Relaxed surfaces of Ho5Ru2Te2 (Cmce)

Miller indices refer to the conventional cell with roughly a = 15.7 Å, b = 7.7 Å, c = 7.7 Å. A slab's termination, or an adsorbate's site, needn't be the most stable one. Unless it was free, the lattice is the bulk crystal's, which may come from another functional.

A (100) slab with H added as an adsorbate (1 H, 20 Ho, 8 Ru and 8 Te atoms), relaxed in RPBE with the first 18 atoms held:
37
Lattice="7.747 0 0 0 7.7916 0 0 0 29.9913" pbc="T T F"
Te 3.873 0 6.422
Te 0 3.896 6.422
Ho 1.429 1.447 7.925
Ho 5.302 2.449 7.925
Ho 2.445 5.343 7.925
Ho 6.318 6.345 7.925
Ru 6.833 0.935 9.739
Ru 2.96 2.961 9.739
Ru 4.787 4.831 9.739
Ru 0.914 6.857 9.739
Ho 3.873 0 9.807
Ho 0 3.896 9.807
Ho 1.291 1.312 11.632
Ho 5.165 2.583 11.632
Ho 2.582 5.208 11.632
Ho 6.456 6.479 11.632
Te 3.873 0 13.136
Te 0 3.896 13.136
Te 0.001 0.009 14.376
Te 3.867 3.888 14.371
Ho 2.591 1.305 15.84
Ho 6.51 2.662 15.914
Ho 1.216 5.146 15.917
Ho 5.153 6.482 15.862
Ho 0.021 0.018 17.712
Ho 3.852 3.868 17.719
Ru 6.706 4.946 17.726
Ru 4.815 0.929 17.766
Ru 1.043 2.832 17.833
Ru 2.963 6.826 17.767
Ho 6.393 2.527 19.564
H 0.937 2.958 19.601
Ho 1.345 5.254 19.559
Ho 5.295 6.345 19.616
Ho 2.579 1.306 19.654
Te 3.922 3.858 21.079
Te 0.031 7.738 21.074

A (100) slab with H added as an adsorbate (1 H, 20 Ho, 8 Ru and 8 Te atoms), relaxed in RPBE with the first 18 atoms held:
37
Lattice="7.747 0 0 0 7.7916 0 0 0 29.9913" pbc="T T F"
Te 3.873 0 6.422
Te 0 3.896 6.422
Ho 1.429 1.447 7.925
Ho 5.302 2.449 7.925
Ho 2.445 5.343 7.925
Ho 6.318 6.345 7.925
Ru 6.833 0.935 9.739
Ru 2.96 2.961 9.739
Ru 4.787 4.831 9.739
Ru 0.914 6.857 9.739
Ho 3.873 0 9.807
Ho 0 3.896 9.807
Ho 1.291 1.312 11.632
Ho 5.165 2.583 11.632
Ho 2.582 5.208 11.632
Ho 6.456 6.479 11.632
Te 3.873 0 13.136
Te 0 3.896 13.136
Te 3.841 3.833 14.36
Te 0.034 7.785 14.365
Ho 5.19 6.412 15.753
Ho 6.459 2.554 15.905
Ho 1.288 5.171 15.916
Ho 2.638 1.222 15.953
Ru 0.891 2.949 17.726
Ru 6.691 4.927 17.673
Ru 4.866 0.799 17.755
Ho 3.855 3.886 17.759
Ru 3.071 6.736 17.763
Ho 7.709 7.772 17.76
Ho 2.54 1.305 19.536
Ho 6.455 2.591 19.648
Ho 1.251 5.161 19.643
Ho 5.413 6.184 19.808
H 6.974 4.621 20.596
Te 0.071 0.066 21.065
Te 3.759 3.771 21.07

A (100) slab with CO added as an adsorbate (1 C, 20 Ho, 1 O, 8 Ru and 8 Te atoms), relaxed in RPBE with the first 18 atoms held:
38
Lattice="7.747 0 0 0 7.7916 0 0 0 29.9913" pbc="T T F"
Te 3.873 0 6.422
Te 0 3.896 6.422
Ho 1.429 1.447 7.925
Ho 5.302 2.449 7.925
Ho 2.445 5.343 7.925
Ho 6.318 6.345 7.925
Ru 6.833 0.935 9.739
Ru 2.96 2.961 9.739
Ru 4.787 4.831 9.739
Ru 0.914 6.857 9.739
Ho 3.873 0 9.807
Ho 0 3.896 9.807
Ho 1.291 1.312 11.632
Ho 5.165 2.583 11.632
Ho 2.582 5.208 11.632
Ho 6.456 6.479 11.632
Te 3.873 0 13.136
Te 0 3.896 13.136
Te 7.724 0.064 14.361
Te 3.91 3.906 14.373
Ho 1.308 5.268 15.718
Ho 2.635 1.27 15.936
Ho 6.46 2.614 15.924
Ho 5.109 6.568 15.952
Ru 2.784 6.726 17.622
Ho 7.734 0.003 17.71
Ru 4.834 1.008 17.736
Ho 3.829 3.907 17.699
Ru 0.999 3.12 17.849
Ru 6.994 4.953 17.851
Ho 6.43 2.599 19.531
C 3.192 7.145 19.532
O 4.208 0.361 19.786
Ho 2.302 1.573 19.868
Ho 1.555 5.506 19.899
Ho 5.408 6.241 19.855
Te 7.656 0.149 21.214
Te 3.988 3.845 21.2

A (100) slab (20 Ho, 8 Ru and 8 Te atoms), relaxed in RPBE with the first 18 atoms held:
36
Lattice="7.747 0 0 0 7.7916 0 0 0 29.9913" pbc="T T F"
Te 3.873 0 6.422
Te 0 3.896 6.422
Ho 1.429 1.447 7.925
Ho 5.302 2.449 7.925
Ho 2.445 5.343 7.925
Ho 6.318 6.345 7.925
Ru 6.833 0.935 9.739
Ru 2.96 2.961 9.739
Ru 4.787 4.831 9.739
Ru 0.914 6.857 9.739
Ho 3.873 0 9.807
Ho 0 3.896 9.807
Ho 1.291 1.312 11.632
Ho 5.165 2.583 11.632
Ho 2.582 5.208 11.632
Ho 6.456 6.479 11.632
Te 3.873 0 13.136
Te 0 3.896 13.136
Te 7.745 0.008 14.363
Te 3.877 3.903 14.363
Ho 2.589 1.317 15.869
Ho 6.463 2.6 15.873
Ho 1.288 5.213 15.868
Ho 5.161 6.496 15.872
Ho 0.003 0.011 17.695
Ho 3.874 3.908 17.695
Ru 4.798 0.956 17.755
Ru 0.929 2.964 17.753
Ru 6.825 4.853 17.755
Ru 2.948 6.858 17.753
Ho 2.46 1.446 19.572
Ho 6.333 2.476 19.57
Ho 1.417 5.341 19.573
Ho 5.291 6.373 19.571
Te 0.002 0.014 21.071
Te 3.876 3.91 21.071
